Relaxed structures: amorphous Fe78Co12P10

A learned potential made each cell by melting and quenching, and DFT then relaxed it at 0 K.

A cell of the glass, with its volume free (12 Co, 78 Fe and 10 P atoms), relaxed in r2SCAN:
100
Lattice="10.5885 0 0 0 10.5885 0 0 0 10.5885" pbc="T T T"
Fe 3.358 9.027 0.029
P 5.793 2.908 0.138
P 5.549 8.622 0.082
Fe 1.787 7.317 0.52
Fe 7.699 7.386 0.541
Fe 9.477 2.558 0.632
P 8.632 5.078 0.566
Fe 4.21 6.543 0.642
P 2.646 0.635 0.723
Fe 6.361 5.289 0.869
Fe 7.302 9.844 0.972
Co 4.119 4.21 1.085
Fe 1.822 2.951 1.398
Fe 9.93 8.829 1.408
Fe 4.264 1.962 1.512
Fe 0.171 4.681 1.502
Co 0.439 0.793 1.559
Fe 6.93 1.518 1.703
Fe 4.63 10.194 1.871
Co 2.344 5.456 2.168
Fe 1.803 9.438 2.213
Fe 5.671 7.973 2.291
Co 9.199 6.445 2.386
Fe 8.391 3.734 2.529
Co 3.269 7.727 2.614
P 7.99 8.38 2.65
Fe 8.956 0.241 2.671
Fe 5.876 3.508 2.742
Fe 0.764 7.169 2.77
Fe 2.507 1.202 3.028
Fe 4.613 5.66 2.993
Fe 10.301 2.299 3.189
Fe 6.954 6.095 3.176
Fe 3.147 3.526 3.386
Fe 6.505 10.071 3.61
Fe 5.037 1.422 3.682
Fe 0.665 4.546 3.906
Fe 3.522 9.866 4.088
Fe 0.745 10.545 4.138
Fe 7.735 1.853 4.164
P 9.031 5.235 4.213
Fe 9.476 8.96 4.314
Fe 2.595 6.067 4.502
Fe 4.686 7.699 4.583
Fe 1.713 8.359 4.706
Fe 7.165 8.036 4.783
Co 7.119 4.04 4.853
P 1.134 2.417 4.993
Fe 4.736 3.98 5.071
Fe 10.418 6.843 5.147
Fe 9.413 3.254 5.313
P 5.981 5.968 5.322
Fe 3.312 1.637 5.365
Co 7.857 10.469 5.617
Co 2.425 4.096 5.774
Fe 5.111 9.934 5.823
Fe 10.017 0.98 5.925
Fe 5.808 1.889 5.924
Fe 8.128 6.089 6.159
Co 3.351 8.11 6.475
Fe 0.027 8.988 6.507
Fe 2.354 10.219 6.549
Fe 1.681 6.473 6.725
Fe 0.338 4.299 6.841
Fe 4.155 5.752 6.819
Fe 8.322 8.389 6.945
Fe 7.828 2.255 7.043
Fe 6.027 7.585 7.027
Co 4.091 3.272 7.241
Fe 6.351 4.541 7.247
Fe 1.767 2.064 7.436
Co 4.168 0.976 7.556
P 8.754 4.399 7.621
Fe 6.417 0.109 7.657
Fe 10.015 6.589 7.661
Fe 8.753 0.035 7.891
Fe 0.43 0.103 8.238
Fe 2.334 4.397 8.202
Fe 4.44 9.145 8.317
Fe 1.717 8.542 8.449
Fe 9.735 2.281 8.461
Fe 5.794 2.406 8.476
Fe 7.978 6.32 8.922
Fe 3.354 6.766 8.869
Fe 2.681 0.222 9.029
P 1.157 6.276 9.022
Fe 5.697 6.813 9.217
Fe 9.629 8.636 9.179
Fe 7.199 9.034 9.183
Fe 4.698 4.651 9.317
Fe 7.601 3.77 9.527
Fe 10.292 4.437 9.512
Fe 7.497 1.296 9.699
Co 3.452 2.528 9.686
Fe 1.005 1.917 9.922
Fe 5.123 0.41 10.069
Fe 9.433 0.232 10.351
Fe 2.186 4.855 10.499
Fe 0.998 9.733 10.459
Fe 10.138 6.742 10.572

A cell of the glass, with its volume free (12 Co, 78 Fe and 10 P atoms), relaxed in r2SCAN:
100
Lattice="10.6071 0 0 0 10.6071 0 0 0 10.6071" pbc="T T T"
P 4.848 0.189 0.041
Fe 8.829 3.191 0.02
Fe 6.839 4.763 0.276
Fe 0.562 2.224 0.54
Fe 9.054 8.7 0.479
Fe 2.955 1.765 0.568
Co 8.622 0.799 0.673
Fe 4.472 3.995 0.864
Fe 0.291 4.587 1.143
P 2.63 5.476 1.095
Fe 5.02 6.443 1.111
Fe 2.945 7.685 1.2
Co 0.684 8.441 1.235
Fe 3.009 9.98 1.203
Fe 7.458 6.969 1.501
Fe 5.51 8.829 1.488
Fe 6.194 0.538 1.907
Fe 7.152 2.777 1.891
Fe 8.609 4.764 1.931
P 9.863 6.702 1.928
Fe 10.226 10.471 2.205
Co 4.444 2.202 2.347
Fe 2.218 3.623 2.393
Fe 9.931 2.603 2.518
Fe 7.93 9.286 2.461
Fe 1.884 1.18 2.638
Fe 6.263 4.932 2.845
Fe 1.457 6.562 2.911
Co 3.755 5.851 3.01
Fe 1.753 9.294 3.247
Fe 8.206 1.096 3.339
Fe 3.995 8.296 3.319
Fe 4.148 0.164 3.496
Fe 6.157 7.325 3.51
Fe 10.441 4.784 3.768
Fe 10.231 8.135 3.831
Fe 8.365 6.259 3.911
Fe 8.123 3.557 3.984
P 4.449 3.956 3.971
Fe 5.939 2.12 4.146
Fe 6.417 10.118 4.141
P 1.107 2.828 4.3
Fe 0.415 0.552 4.42
Fe 2.343 4.823 4.755
P 7.73 8.342 4.78
Co 9.004 10.092 4.791
Fe 3.322 2.172 5.016
Fe 4.74 6.221 5.101
Fe 2.502 7.595 5.064
Fe 9.694 2.459 5.259
Fe 6.531 4.469 5.363
Fe 2.754 10.171 5.363
Fe 0.408 6.414 5.518
Fe 5.041 8.592 5.666
Fe 7.548 1.479 5.83
Fe 0.689 9.171 5.839
Fe 5.1 0.489 5.914
Fe 8.929 5.02 5.914
Fe 0.675 4.076 6.443
Fe 7.02 6.846 6.351
Co 1.07 1.624 6.522
Fe 9.313 8.04 6.512
Fe 9.585 0.431 6.83
Fe 3.02 6 6.767
Fe 7.333 9.761 6.76
P 4.988 4.801 6.942
Co 3.229 1.01 7.238
Fe 5.538 2.583 7.179
Fe 2.993 3.522 7.3
Fe 8.961 3.167 7.478
Fe 3.411 8.841 7.498
Fe 1.335 7.505 7.584
Co 5.051 6.778 7.828
Fe 9.923 6.028 7.935
Fe 1.008 10.189 7.987
P 6.058 8.602 8.122
Fe 7.533 5.395 8.204
Fe 5.405 0.159 8.336
P 1.562 5.26 8.285
Co 7.547 1.211 8.437
Co 8.159 7.833 8.587
Fe 1.622 1.958 8.907
P 7.112 3.336 8.946
Co 9.016 10.012 8.892
Fe 9.929 1.541 9.033
Fe 4.126 2.264 9.169
Fe 5.089 4.557 9.215
Fe 10.411 8.218 9.222
Fe 2.995 0.005 9.347
Fe 10.59 3.993 9.273
Fe 3.382 6.39 9.512
Co 2.088 8.532 9.716
Fe 4.494 8.601 9.837
Fe 6.417 7.008 9.887
Fe 2.388 3.963 10.071
Fe 9.036 6.013 10.288
Fe 0.953 6.409 10.296
Fe 7.014 9.786 10.258
Fe 6.118 2.063 10.471
Fe 0.586 10.471 10.479

A cell of the glass, with its volume free (12 Co, 78 Fe and 10 P atoms), relaxed in r2SCAN:
100
Lattice="10.5959 0 0 0 10.5959 0 0 0 10.5959" pbc="T T T"
Fe 3.648 2.176 0.08
Fe 9.172 6.13 0.142
Fe 4.327 10.289 0.286
Fe 10.467 3.698 0.431
Fe 9.191 9.264 0.401
Fe 1.39 0.342 0.512
Fe 0.841 8.027 0.463
P 7.964 0.593 0.671
Co 4.858 5.767 0.797
Fe 5.843 1.456 1.236
Fe 8.051 2.883 1.151
Fe 6.652 9.389 1.192
Co 0.828 5.642 1.39
Fe 7.141 7.14 1.401
Fe 1.904 2.94 1.614
P 6.779 4.865 1.609
Fe 4.564 7.926 1.632
Fe 9.86 1.226 1.802
Fe 4.514 3.568 2.03
Fe 2.622 9.451 2.078
Fe 3.53 1.202 2.169
Co 9.018 4.913 2.161
Fe 9.669 7.29 2.206
Fe 2.951 5.486 2.377
Fe 0.167 9.516 2.379
Fe 5.037 10.102 2.779
Fe 8.42 9.245 2.94
Fe 1.379 0.946 3.021
Fe 0.132 3.239 3.041
Fe 1.52 7.479 3.011
Fe 7.222 0.717 3.245
Fe 5.333 6.013 3.233
P 8.703 2.46 3.475
Fe 6.777 3.65 3.515
Fe 6.356 8.332 3.642
Fe 7.786 6.334 3.763
Fe 5.157 1.841 3.946
Co 0.079 5.866 3.872
Fe 3.766 8.112 3.906
Fe 2.887 2.825 4.025
Fe 9.87 0.517 4.224
Fe 3.395 0.157 4.417
P 4.724 4.215 4.493
Fe 9.966 8.305 4.546
Fe 1.417 9.471 4.543
P 1.157 4.191 4.708
Co 8.986 4.268 4.704
Co 2.928 5.578 4.724
Fe 5.757 10.278 5.207
Fe 1.503 1.258 5.374
Co 7.621 2.033 5.463
Fe 5.202 7.062 5.515
P 9.262 6.291 5.597
Fe 6.795 4.975 5.71
Fe 8.123 10.116 5.659
Fe 10.329 2.685 5.895
Fe 2.115 7.464 5.869
Fe 7.615 7.722 5.917
P 3.985 9.07 6.07
Fe 5.303 2.785 6.205
Fe 10.464 10.31 6.412
Fe 2.25 3.479 6.476
Fe 0.637 5.627 6.529
Fe 3.654 1.189 6.735
Fe 4.364 5.084 6.721
P 8.613 3.806 6.949
Fe 9.849 8.062 7.038
Fe 6.582 0.817 7.244
Fe 2.092 9.763 7.175
Fe 6.277 8.888 7.378
Fe 8.993 1.597 7.57
Fe 1.103 1.523 7.713
Fe 6.267 6.48 7.716
Fe 3.835 7.494 7.854
Fe 6.458 3.863 8.024
Fe 8.811 5.915 8
Co 2.398 5.443 8.055
Fe 0.217 3.726 8.248
Fe 1.372 7.626 8.322
Fe 4.415 9.913 8.292
Fe 8.571 9.954 8.278
Fe 3.531 3.201 8.389
Fe 5.145 1.549 8.969
Fe 0.386 9.878 9.011
Co 2.724 0.691 9.1
Fe 4.586 5.418 9.098
P 9.876 7.794 9.279
Fe 7.632 7.911 9.338
Co 7.481 1.765 9.441
Fe 8.62 3.848 9.421
Co 0.504 5.713 9.479
Fe 6.526 10.202 9.587
P 1.488 2.496 9.821
Fe 5.286 7.91 9.838
Co 2.719 8.999 9.801
Fe 9.866 1.411 9.924
Fe 6.896 5.663 9.917
Fe 5.712 3.559 10.376
Fe 2.848 6.768 10.378
Fe 2.751 4.436 10.524

A cell of the glass, with its volume free (12 Co, 78 Fe and 10 P atoms), relaxed in r2SCAN:
100
Lattice="10.6034 0 0 0 10.6034 0 0 0 10.6034" pbc="T T T"
P 10.387 3.677 0.013
Fe 6.54 5.831 0.014
Fe 5.495 0.25 0.141
Fe 5.956 8.253 0.135
Fe 8.045 3.622 0.159
Fe 3.757 4.675 0.245
Fe 2.193 9.025 0.803
Co 9.967 9.705 0.784
Fe 7.522 1.432 0.93
Fe 8.67 7.551 0.886
Fe 0.99 1.097 1.064
Fe 3.644 2.413 1.211
Fe 10.339 5.561 1.343
Fe 2.187 6.355 1.378
Fe 1.513 3.733 1.648
Fe 5.828 4.259 1.561
Fe 7.33 9.732 1.677
Co 9.642 2.954 1.931
Co 8.028 5.172 1.944
Fe 4.533 6.636 1.862
Fe 0.293 7.869 2.063
Fe 4.859 9.183 2.06
Fe 3.076 0.29 2.334
Fe 9.294 0.756 2.542
Fe 6.812 7.264 2.467
Fe 5.778 0.932 2.633
Fe 3.403 4.424 2.767
Fe 0.772 10.029 2.808
Fe 7.484 2.954 3.043
P 5.089 3.013 3.145
Fe 2.732 8.47 3.167
Fe 8.98 9.032 3.321
Fe 0.964 1.753 3.373
Fe 0.995 5.985 3.404
Fe 9.111 6.706 3.422
P 9.908 4.428 3.514
P 6.598 9.279 3.813
Fe 5.668 5.224 3.943
Fe 3.309 2.038 3.984
Fe 3.179 6.237 4.149
Fe 4.969 7.767 4.069
Fe 1.479 3.926 4.532
Fe 0.688 8.256 4.487
Fe 7.589 0.571 4.559
Fe 4.576 10.433 4.558
Fe 9.38 2.346 4.654
Fe 10.168 0.076 4.905
Fe 8.065 4.579 4.878
Fe 2.163 10.461 4.855
Fe 5.934 2.506 5.111
Fe 7.214 6.956 5.143
Fe 10.116 6.044 5.427
Fe 3.8 4.114 5.603
Co 1.322 1.847 5.765
Fe 2.977 8.215 5.76
Fe 9.305 8.388 5.769
Co 1.869 5.709 6.013
Fe 4.622 6.404 6.069
Fe 5.668 8.784 6.148
Co 10.233 3.894 6.236
Fe 3.725 1.771 6.345
Co 6.324 4.789 6.335
Fe 6.079 0.697 6.689
Fe 7.955 2.724 6.69
P 0.816 7.608 6.658
Fe 8.402 10.499 6.831
Fe 0.676 9.88 6.925
Fe 3.785 10.083 7.034
Fe 8.503 5.883 7.207
P 7.617 8.186 7.202
Fe 1.635 3.612 7.425
Fe 10.31 1.623 7.481
Fe 5.571 2.979 7.539
P 4.132 8.006 7.905
Fe 2.217 0.975 8.009
Fe 3.146 5.723 8.045
Fe 0.335 5.821 7.96
Fe 5.948 6.714 7.987
Fe 9.851 8.186 8.395
Co 9.635 3.61 8.526
Co 1.957 8.272 8.457
Fe 6.072 9.552 8.48
Fe 7.303 4.361 8.586
Co 4.686 1.093 8.679
P 9.621 10.466 8.742
Fe 7.526 1.525 8.84
Co 3.498 3.242 8.786
P 5.093 4.894 8.998
Fe 7.741 7.442 9.305
Co 3.802 9.486 9.605
Fe 1.044 10.232 9.594
Fe 1.389 2.433 9.664
Fe 1.539 5.013 9.85
Fe 9.262 5.679 9.785
Fe 7.925 9.825 10.033
Fe 5.741 2.894 10.141
Fe 3.735 7.057 10.14
Fe 0.621 7.352 10.249
Fe 9.637 1.507 10.277
P 2.982 0.756 10.389
